Relaxed structures: Au(001) on Ta2C(0001) (anti-CdI2 structure)

The metal film is strained to fit the substrate, and the learned potential PET-MAD placed it. DFT then relaxed the substrate's upper half and the film's two nearest planes, with the rest of the film rigid.

The substrate's slab alone (24 C and 48 Ta atoms), relaxed in r2SCAN+rVV10:
72
Lattice="-4.6542 -8.0614 0 10.8599 -2.6871 0 0 0 27.1866" pbc="T T F"
Ta 4.656 -9.853 5.5
Ta -3.101 -7.166 5.5
Ta 0.001 -7.166 5.5
Ta 3.104 -7.166 5.5
Ta 6.207 -7.166 5.5
Ta -1.55 -4.479 5.5
Ta 1.553 -4.479 5.5
Ta 4.656 -4.479 5.5
Ta 7.758 -4.479 5.5
Ta 0.001 -1.792 5.5
Ta 3.104 -1.792 5.5
Ta 6.207 -1.792 5.5
C -1.551 -8.062 6.71
C 1.552 -8.062 6.71
C 4.655 -8.062 6.71
C -3.102 -5.375 6.71
C 0.001 -5.375 6.71
C 3.103 -5.375 6.71
C 6.206 -5.375 6.71
C -1.551 -2.687 6.71
C 1.552 -2.688 6.71
C 4.655 -2.688 6.71
C 7.758 -2.688 6.71
C 0.001 0 6.71
Ta 0 -8.957 7.956
Ta 3.103 -8.957 7.956
Ta 6.206 -8.957 7.956
Ta -1.551 -6.27 7.956
Ta 1.551 -6.27 7.956
Ta 4.654 -6.27 7.956
Ta 7.757 -6.27 7.956
Ta 0 -3.583 7.956
Ta 3.103 -3.583 7.956
Ta 6.206 -3.583 7.956
Ta 9.309 -3.583 7.956
Ta 1.551 -0.896 7.956
Ta 4.649 -9.848 10.431
Ta -3.108 -7.161 10.431
Ta -0.005 -7.161 10.431
Ta 3.098 -7.161 10.431
Ta 6.2 -7.161 10.431
Ta -1.557 -4.474 10.431
Ta 1.546 -4.474 10.431
Ta 4.649 -4.474 10.431
Ta 7.752 -4.474 10.431
Ta -0.005 -1.787 10.431
Ta 3.098 -1.787 10.431
Ta 6.2 -1.787 10.431
C 6.203 -10.745 11.674
C -1.554 -8.058 11.674
C 1.548 -8.058 11.674
C 4.651 -8.058 11.674
C 7.754 -8.058 11.674
C -0.003 -5.371 11.674
C 3.1 -5.371 11.674
C 6.203 -5.371 11.674
C 9.306 -5.371 11.674
C 1.548 -2.684 11.674
C 4.651 -2.684 11.674
C 7.754 -2.684 11.674
Ta -0.001 -8.955 12.886
Ta 3.102 -8.955 12.886
Ta 6.205 -8.955 12.886
Ta -1.552 -6.268 12.886
Ta 1.55 -6.268 12.886
Ta 4.653 -6.268 12.886
Ta 7.756 -6.268 12.886
Ta -0.001 -3.581 12.886
Ta 3.102 -3.581 12.886
Ta 6.205 -3.581 12.886
Ta 9.308 -3.581 12.886
Ta 1.55 -0.894 12.886

The strained film alone (48 Au atoms), relaxed in r2SCAN+rVV10:
48
Lattice="-4.6542 -8.0614 0 10.8599 -2.6871 0 0 0 27.1866" pbc="T T F"
Au 4.902 -9.072 15.106
Au 2.187 -8.4 15.106
Au -0.528 -7.728 15.106
Au -3.243 -7.057 15.106
Au 8.263 -6.833 15.106
Au 5.548 -6.161 15.106
Au 2.833 -5.489 15.106
Au 0.118 -4.817 15.106
Au 8.91 -3.922 15.106
Au 6.195 -3.25 15.106
Au 3.48 -2.578 15.106
Au 0.765 -1.906 15.106
Au 6.584 -7.95 17.151
Au 3.869 -7.278 17.151
Au 1.154 -6.607 17.151
Au -1.561 -5.935 17.151
Au 7.231 -5.039 17.151
Au 4.516 -4.367 17.151
Au 1.801 -3.696 17.151
Au -0.914 -3.024 17.151
Au 10.592 -2.8 17.151
Au 7.877 -2.128 17.151
Au 5.162 -1.456 17.151
Au 2.447 -0.785 17.151
Au 4.908 -9.066 19.212
Au 2.193 -8.394 19.212
Au -0.522 -7.722 19.212
Au -3.237 -7.05 19.212
Au 8.269 -6.826 19.212
Au 5.554 -6.155 19.212
Au 2.839 -5.483 19.212
Au 0.124 -4.811 19.212
Au 8.915 -3.915 19.212
Au 6.2 -3.244 19.212
Au 3.485 -2.572 19.212
Au 0.77 -1.9 19.212
Au 6.588 -7.946 21.262
Au 3.873 -7.274 21.262
Au 1.158 -6.602 21.262
Au -1.557 -5.931 21.262
Au 7.235 -5.035 21.262
Au 4.52 -4.363 21.262
Au 1.805 -3.691 21.262
Au -0.91 -3.02 21.262
Au 10.596 -2.796 21.262
Au 7.881 -2.124 21.262
Au 5.166 -1.452 21.262
Au 2.451 -0.78 21.262
